Relaxed point defects in Al2TeSi (I-42d)

Each is one defect in a periodic cell, named by the atoms that it adds and removes. Nearby atoms may have rearranged, and its site needn't be the most stable one. Unless it was free, the lattice is the bulk crystal's, which may come from another functional.

One interstitial Si atom (Al24Si13Te12, charge +1, atomic moments summing to 0.4 μB), loosely relaxed in r2SCAN:
49
Lattice="2.9789 -8.9366 -5.9569 2.9789 8.9366 -5.9569 8.9366 -2.9789 5.9569" pbc="T T T"
Te 5.957 -0.004 -11.899
Te 5.931 -2.911 -8.92
Al 4.505 -4.727 -7.482
Al 7.391 -1.058 -7.449
Al 4.45 1.264 -7.431
Si 6.029 -5.956 -6.029
Te 3.007 -3.016 -5.964
Te 8.933 -2.755 -5.979
Si 5.913 0.085 -5.901
Te 2.958 2.997 -5.909
Te 8.926 2.971 -5.921
Si 5.932 5.891 -5.929
Al 4.779 -7.407 -4.487
Al 7.235 -4.432 -4.53
Al 13.069 -4.444 -4.458
Al 4.749 -1.515 -4.49
Al 10.715 -1.403 -4.432
Al 7.192 1.506 -4.387
Al 4.696 4.482 -4.377
Si 5.964 -8.905 -2.997
Te 2.994 -5.958 -2.989
Si 5.943 -3.029 -3.02
Si 11.902 -2.937 -2.971
Te 2.924 -0.098 -3.02
Te 8.918 -5.961 -2.941
Te 8.912 -0.012 -2.925
Si 5.984 3.01 -2.856
Si 11.891 2.957 -2.939
Al 10.473 -10.116 -1.451
Al 7.426 -7.726 -1.456
Al 4.467 -4.22 -1.484
Al 10.476 -4.218 -1.487
Al 7.469 -1.894 -1.526
Al 4.43 1.54 -1.532
Al 10.374 1.75 -1.465
Al 7.542 4.474 -1.539
Al 1.451 -1.806 -1.433
Si 6.065 2.975 -0.213
Si 8.962 -8.902 0.006
Si 8.969 -3.039 -0.018
Te 5.947 -0.225 -0.018
Si 8.833 2.979 -0.01
Al 10.166 -7.435 1.517
Al 7.757 -4.511 1.475
Al 4.136 -1.542 1.512
Al 10.139 -1.519 1.467
Al 7.645 1.397 1.49
Te 6.054 -2.898 2.921
Si 8.969 -0.016 2.968

One interstitial Si atom (Al24Si13Te12, charge -1, atomic moments summing to 0.4 μB), loosely relaxed in r2SCAN:
49
Lattice="2.9789 -8.9366 -5.9569 2.9789 8.9366 -5.9569 8.9366 -2.9789 5.9569" pbc="T T T"
Te 5.951 -2.9 -8.973
Te 5.978 3.006 -8.83
Al 4.532 -4.71 -7.475
Al 7.498 -1.196 -7.497
Al 4.435 1.223 -7.398
Si 11.832 -0.051 -5.955
Si 6.031 0.021 -5.998
Si 5.948 -5.971 -5.948
Te 3.037 -3.003 -5.941
Te 8.921 -2.973 -5.925
Te 2.971 2.971 -5.881
Si 6.03 5.92 -5.914
Si 14.386 -2.411 -5.338
Al 4.591 -7.452 -4.53
Al 4.88 -1.5 -4.517
Al 7.184 1.519 -4.456
Al 7.186 -4.505 -4.444
Al 13.063 -4.259 -4.415
Al 10.662 -1.492 -4.369
Al 4.714 4.493 -4.447
Te 3.165 -0.022 -3.066
Si 11.997 2.747 -3.118
Si 5.934 -8.851 -3.033
Si 6.001 -2.994 -2.952
Si 5.956 3.012 -2.967
Te 8.762 6.063 -3.006
Te 8.961 -5.965 -2.933
Te 8.922 0.038 -2.914
Si 11.772 -2.985 -2.806
Al 1.94 -2.115 -1.862
Al 7.417 -7.707 -1.488
Al 4.502 1.78 -1.461
Al 7.444 4.243 -1.477
Al 10.431 -10.15 -1.428
Al 4.548 -4.204 -1.403
Al 7.469 -1.761 -1.438
Al 10.493 1.805 -1.432
Al 10.341 -4.219 -1.326
Te 5.996 0.032 0.018
Si 8.984 3.079 0.021
Te 6.015 -5.947 0.06
Si 8.886 -2.975 0.137
Al 10.27 -7.619 1.388
Al 4.144 -1.386 1.448
Al 7.789 1.543 1.49
Al 10.144 -1.523 1.613
Al 7.727 -4.418 1.695
Si 8.93 0.036 3.025
Te 8.738 -3.736 4.435

One interstitial Si atom (Al24Si13Te12, charge -3, atomic moments summing to 0.4 μB), loosely relaxed in r2SCAN:
49
Lattice="2.9789 -8.9366 -5.9569 2.9789 8.9366 -5.9569 8.9366 -2.9789 5.9569" pbc="T T T"
Te 6.065 -2.781 -8.608
Al 4.784 0.783 -7.663
Al 4.532 -4.68 -7.44
Al 7.564 -1.103 -7.229
Si 5.998 -5.974 -5.96
Te 2.984 -2.98 -5.882
Si 5.84 5.889 -5.931
Te 2.945 8.829 -5.888
Te 8.94 -2.918 -5.823
Si 6.078 0.023 -5.792
Si 11.857 -0.004 -5.835
Al 4.273 4.354 -4.726
Al 4.79 -7.496 -4.507
Al 13.058 -4.901 -4.538
Al 7.175 -4.501 -4.398
Al 4.739 -1.465 -4.403
Al 7.17 1.624 -4.366
Al 10.747 -1.514 -4.292
Si 5.723 3.112 -3.15
Si 12.015 -3.231 -3.085
Te 3.057 -6.035 -3.025
Te 2.948 0.086 -3.032
Te 8.911 5.993 -2.954
Si 5.994 -8.924 -2.938
Te 8.985 -5.95 -2.928
Si 5.928 -2.999 -2.928
Te 8.909 0.045 -2.912
Si 11.896 3.003 -2.947
Al 7.114 4.358 -1.632
Al 7.483 -7.692 -1.454
Al 1.51 -1.721 -1.512
Al 7.42 -1.741 -1.454
Al 4.498 1.774 -1.528
Al 4.414 -4.207 -1.445
Al 10.46 -4.141 -1.427
Al 10.388 1.855 -1.384
Al 10.381 -10.184 -1.309
Te 12.138 -0.483 -0.601
Si 8.587 3.086 -0.286
Te 5.987 -5.916 0.046
Si 8.981 -2.847 0.048
Te 5.931 -0.004 0.025
Si 10.747 1.447 0.998
Al 10.191 -1.101 1.343
Al 7.78 -4.391 1.512
Al 4.137 -1.529 1.487
Al 7.982 1.493 1.451
Al 10.146 -7.455 1.577
Si 8.892 -0.034 3.139

One interstitial Al atom (Al25Si12Te12, charge +3), relaxed in r2SCAN:
49
Lattice="2.9789 -8.9366 -5.9569 2.9789 8.9366 -5.9569 8.9366 -2.9789 5.9569" pbc="T T T"
Te 5.98 -2.976 -8.919
Al 4.63 1.096 -7.58
Al 4.421 -4.715 -7.355
Al 7.597 -1.118 -7.331
Si 5.957 -5.967 -5.975
Te 3.028 2.962 -5.951
Te 8.988 -3.004 -5.937
Si 5.974 -0.022 -5.923
Al 4.736 -7.424 -4.459
Al 7.138 -4.441 -4.49
Al 13.156 -4.388 -4.46
Al 4.722 -1.497 -4.458
Al 10.743 -1.469 -4.494
Al 7.23 1.485 -4.481
Al 4.874 4.468 -4.451
Si 5.977 -8.925 -3.009
Te 2.996 -5.946 -2.989
Te 8.884 -5.909 -2.962
Si 5.939 -2.975 -2.986
Si 11.889 -2.972 -2.977
Te 2.968 0.005 -2.972
Te 8.949 -0.028 -2.997
Si 6.005 2.921 -2.955
Al 10.427 1.72 -1.57
Al 7.439 -7.708 -1.498
Al 4.496 -4.212 -1.479
Al 10.429 -4.196 -1.47
Al 1.505 -1.771 -1.488
Al 7.445 -1.77 -1.523
Al 4.455 1.754 -1.497
Al 7.45 4.242 -1.531
Al 10.4 -10.211 -1.434
Si 8.955 -8.894 -0.022
Te 5.971 -5.97 -0.002
Te 11.884 -5.947 0.023
Si 3.008 -2.972 -0.018
Si 8.902 -2.988 -0.022
Te 0.025 -0.002 -0.012
Te 5.923 -0.035 -0.039
Si 8.928 2.938 0.044
Al 10.149 -7.451 1.516
Al 7.724 -4.494 1.473
Al 10.158 -1.579 1.475
Al 4.198 -1.507 1.5
Al 7.466 1.497 1.492
Al 10.23 1.467 1.493
Si 8.892 0.026 2.939
Si 8.942 -5.942 2.987
Te 5.994 -2.985 2.976

One interstitial Al atom (Al25Si12Te12, charge +1), relaxed in r2SCAN:
49
Lattice="2.9789 -8.9366 -5.9569 2.9789 8.9366 -5.9569 8.9366 -2.9789 5.9569" pbc="T T T"
Te 5.956 -0.006 -11.902
Te 5.943 -2.969 -8.931
Al 7.409 -1.171 -7.462
Al 4.466 1.231 -7.45
Al 4.528 -4.729 -7.418
Si 6.038 -5.958 -5.955
Te 2.985 -3.016 -5.965
Te 8.938 -2.932 -5.978
Al 8.968 -5.953 -5.944
Si 5.937 0.021 -5.947
Te 2.977 2.976 -5.94
Te 8.923 2.985 -5.942
Si 5.936 5.954 -5.938
Al 4.753 -7.428 -4.462
Al 13.116 -4.469 -4.463
Al 4.72 -1.5 -4.503
Al 10.705 -1.467 -4.458
Al 7.162 1.506 -4.46
Al 7.121 -4.391 -4.4
Al 4.731 4.47 -4.442
Si 5.951 -8.923 -2.977
Te 2.984 -5.949 -2.984
Si 11.924 -2.963 -2.993
Te 2.911 -0.091 -3.039
Te 8.921 -0.001 -2.984
Si 11.879 2.973 -2.963
Te 8.927 -5.962 -2.918
Si 5.886 -2.934 -2.942
Si 5.972 2.995 -2.934
Al 4.369 1.656 -1.628
Al 7.585 4.321 -1.63
Al 10.452 -10.141 -1.45
Al 4.44 -4.208 -1.463
Al 10.477 -4.181 -1.485
Al 1.447 -1.793 -1.463
Al 7.469 -1.779 -1.52
Al 10.396 1.74 -1.474
Al 7.412 -7.733 -1.449
Si 8.94 -8.927 0.004
Si 8.948 -2.992 -0.038
Te 5.968 -0.027 -0.014
Si 8.875 2.968 0.003
Al 10.141 -7.445 1.511
Al 7.749 -4.478 1.456
Al 4.164 -1.468 1.48
Al 10.155 -1.518 1.461
Al 7.799 1.408 1.586
Te 6.042 -2.886 2.897
Si 9.03 -0.066 3.043

Te in place of one Al atom (Al23Si12Te13, charge +2, atomic moments summing to 0.5 μB), relaxed in r2SCAN:
48
Lattice="2.9789 -8.9366 -5.9569 2.9789 8.9366 -5.9569 8.9366 -2.9789 5.9569" pbc="T T T"
Te 5.955 -2.993 -8.918
Te 5.754 3.259 -8.685
Al 4.442 -4.736 -7.437
Al 7.407 -1.22 -7.44
Al 4.42 1.244 -7.407
Si 6.097 -5.92 -6.028
Te 8.915 -2.97 -5.972
Si 5.954 0.034 -5.975
Si 11.888 -0.03 -5.978
Te 2.999 -2.987 -5.942
Te 8.933 2.985 -5.942
Si 5.929 5.963 -5.923
Te 4.66 -7.458 -4.495
Al 4.769 -1.48 -4.492
Al 10.665 -1.486 -4.463
Al 7.175 1.485 -4.46
Al 4.707 4.45 -4.46
Al 13.099 -4.52 -4.431
Al 7.221 -4.445 -4.395
Te 8.98 -5.934 -2.97
Si 11.935 -2.95 -3.001
Si 5.968 -2.947 -2.975
Te 2.997 -0.023 -3.002
Te 8.937 0.008 -2.984
Si 5.952 2.984 -2.989
Si 11.844 2.98 -2.998
Te 8.895 5.955 -3.004
Si 6.068 -8.991 -2.939
Al 1.567 -1.865 -1.609
Al 10.39 -10.17 -1.532
Al 7.495 -7.608 -1.464
Al 10.481 -4.174 -1.479
Al 7.501 -1.767 -1.507
Al 4.541 1.652 -1.532
Al 10.408 1.744 -1.477
Al 7.421 4.199 -1.49
Al 4.537 -4.113 -1.407
Te 11.804 5.702 -0.22
Si 8.964 -2.984 -0.008
Te 6.011 -0.018 -0.001
Te 11.872 0.006 0.034
Si 8.912 2.973 -0.015
Al 10.099 -7.403 1.438
Al 4.254 -1.49 1.421
Al 7.706 -4.436 1.467
Al 10.145 -1.501 1.501
Al 7.739 1.49 1.514
Si 8.943 -0.021 2.994

Al in place of one Te atom (Al25Si12Te11, charge +3), loosely relaxed in r2SCAN:
48
Lattice="2.9789 -8.9366 -5.9569 2.9789 8.9366 -5.9569 8.9366 -2.9789 5.9569" pbc="T T T"
Te 5.964 -2.963 -8.898
Si 8.945 0.002 -8.881
Te 5.94 3.031 -8.876
Al 4.44 -4.707 -7.395
Al 7.455 -1.21 -7.394
Al 4.516 1.209 -7.405
Si 5.974 -5.926 -5.973
Te 8.95 -2.979 -5.934
Te 2.977 -2.945 -5.916
Si 5.988 0.008 -5.921
Si 11.973 -0.043 -5.914
Te 3.023 2.971 -5.926
Si 5.942 5.99 -5.911
Al 10.678 -1.481 -4.455
Al 7.202 1.513 -4.464
Al 7.179 -4.447 -4.442
Al 4.762 -1.468 -4.445
Al 4.729 4.487 -4.434
Al 4.964 -7.183 -4.217
Al 12.992 -4.589 -4.231
Te 8.972 -5.934 -2.976
Si 5.965 -2.955 -2.963
Te 2.994 0.036 -2.973
Te 8.941 0.011 -2.981
Si 5.961 2.982 -2.988
Si 11.829 3.036 -2.967
Si 11.911 -2.91 -2.938
Al 1.668 -1.85 -1.646
Al 10.47 -10.251 -1.467
Al 7.525 -7.725 -1.49
Al 4.496 -4.157 -1.466
Al 10.436 -4.185 -1.465
Al 7.462 -1.749 -1.49
Al 10.467 1.631 -1.479
Al 4.495 1.78 -1.471
Al 7.402 4.242 -1.513
Al 10.796 4.727 -1.125
Si 9.01 3.02 -0.066
Te 5.978 -5.972 -0.016
Si 8.956 -2.941 -0.003
Te 6.013 0.061 -0.013
Al 7.667 -4.418 1.403
Al 4.156 -1.318 1.391
Al 10.201 -7.431 1.485
Al 10.17 -1.475 1.492
Al 7.736 1.494 1.567
Te 5.899 -2.947 2.91
Si 8.976 -0.024 3.019

Al in place of one Te atom (Al25Si12Te11, charge -1), relaxed in r2SCAN:
48
Lattice="2.9789 -8.9366 -5.9569 2.9789 8.9366 -5.9569 8.9366 -2.9789 5.9569" pbc="T T T"
Al 5.972 -0.009 -11.651
Te 5.933 -2.998 -8.892
Al 7.469 -1.231 -7.462
Al 4.467 1.206 -7.481
Al 4.506 -4.77 -7.415
Si 5.967 -0.001 -5.985
Si 5.777 6.104 -5.978
Si 5.995 -5.958 -5.906
Te 2.992 -2.994 -5.931
Te 8.958 -2.982 -5.936
Al 4.7 -7.492 -4.512
Al 13.195 -4.431 -4.529
Al 4.753 -1.47 -4.48
Al 7.179 1.497 -4.499
Al 4.688 4.517 -4.472
Al 7.185 -4.464 -4.44
Al 10.754 -1.538 -4.446
Si 11.871 2.943 -3.053
Si 5.943 -2.959 -2.965
Te 2.979 0.027 -3.009
Te 8.95 -0.004 -3.015
Si 5.955 3.001 -3.024
Te 8.904 5.946 -3.019
Si 5.993 -8.903 -2.94
Te 8.951 -5.974 -2.942
Te 3.012 -5.931 -2.929
Si 11.901 -3.053 -2.948
Al 10.651 -10.356 -1.575
Al 1.246 -1.567 -1.586
Al 7.568 -7.826 -1.468
Al 4.37 -4.093 -1.482
Al 7.449 -1.744 -1.497
Al 4.464 1.801 -1.504
Al 10.396 1.786 -1.5
Al 7.442 4.186 -1.497
Al 10.411 -4.196 -1.435
Te 5.944 -5.965 -0.051
Si 9.129 -9.093 0.012
Si 8.904 -2.967 0.019
Te 5.937 0.001 -0.014
Te 11.917 0.006 -0.042
Si 8.912 2.977 0.014
Al 10.213 -7.498 1.508
Al 7.658 -4.49 1.452
Al 4.138 -1.458 1.482
Al 10.175 -1.462 1.454
Al 7.701 1.49 1.47
Si 8.975 0.026 2.948

Al in place of one Te atom (Al25Si12Te11, charge +2, atomic moments summing to 0.3 μB), loosely relaxed in r2SCAN:
48
Lattice="2.9789 -8.9366 -5.9569 2.9789 8.9366 -5.9569 8.9366 -2.9789 5.9569" pbc="T T T"
Te 5.972 -3.028 -8.857
Si 8.918 -0.009 -8.886
Te 5.923 3.043 -8.877
Al 4.418 -4.755 -7.387
Al 7.438 -1.225 -7.387
Al 4.484 1.218 -7.413
Si 5.969 -5.943 -5.958
Te 8.953 -2.974 -5.932
Te 2.976 -2.947 -5.918
Si 5.967 0.017 -5.927
Te 2.994 2.986 -5.937
Si 5.963 5.956 -5.924
Al 10.718 -1.483 -4.466
Al 7.197 1.507 -4.463
Al 7.182 -4.444 -4.445
Al 4.748 -1.462 -4.44
Al 4.735 4.472 -4.438
Al 13.189 -4.535 -4.299
Al 4.937 -7.193 -4.205
Te 8.967 -5.933 -2.979
Si 5.966 -2.951 -2.965
Si 11.943 -2.953 -2.972
Te 2.968 0.021 -2.955
Te 8.952 0.002 -2.991
Si 5.956 2.972 -2.981
Si 11.785 3.083 -2.958
Al 1.656 -1.891 -1.608
Al 10.457 -10.372 -1.497
Al 7.525 -7.751 -1.494
Al 4.512 -4.173 -1.464
Al 10.447 -4.182 -1.483
Al 7.462 -1.738 -1.487
Al 10.425 1.68 -1.481
Al 4.491 1.765 -1.468
Al 7.415 4.268 -1.545
Al 10.95 4.784 -0.937
Si 9.001 3.081 -0.068
Si 9.027 -8.986 0.015
Te 5.987 -5.987 -0.017
Si 8.958 -2.945 -0.013
Te 6.019 0.075 -0.005
Al 7.627 -4.374 1.421
Al 4.141 -1.332 1.378
Al 10.169 -7.403 1.497
Al 10.152 -1.47 1.497
Al 7.783 1.55 1.554
Te 5.813 -2.897 2.839
Si 8.93 -0.036 3.02
